Relaxed crystal structures

Y2Pt4Ga3 (Cmce), relaxed in r2SCAN:
{"group": "Cmce", "cell": {"a": 5.573, "b": 15.225, "c": 7.551}, "sites": [["Y", "8f", 0, 0.1069, 0.4089], ["Pt", "8e", 0.25, 0.4399, 0.25], ["Pt", "8f", 0, 0.1814, 0.0238], ["Ga", "4a", 0, 0, 0], ["Ga", "8e", 0.25, 0.269, 0.25]]}

ErPt2Si (Pnma), relaxed in r2SCAN:
{"group": "Pnma", "cell": {"a": 7.228, "b": 6.917, "c": 5.472}, "sites": [["Er", "4c", 0.026, 0.25, 0.1374], ["Pt", "8d", 0.1822, 0.0505, 0.5906], ["Si", "4c", 0.3797, 0.25, 0.8637]]}

NdPt2AlSi (P4/nmm), relaxed in r2SCAN:
{"group": "P4/nmm", "origin": 2, "cell": {"a": 4.243, "c": 10.185}, "sites": [["Nd", "2c", 0.25, 0.25, 0.2471], ["Pt", "2a", 0.75, 0.25, 0], ["Pt", "2c", 0.25, 0.25, 0.6386], ["Al", "2b", 0.75, 0.25, 0.5], ["Si", "2c", 0.25, 0.25, 0.8726]]}
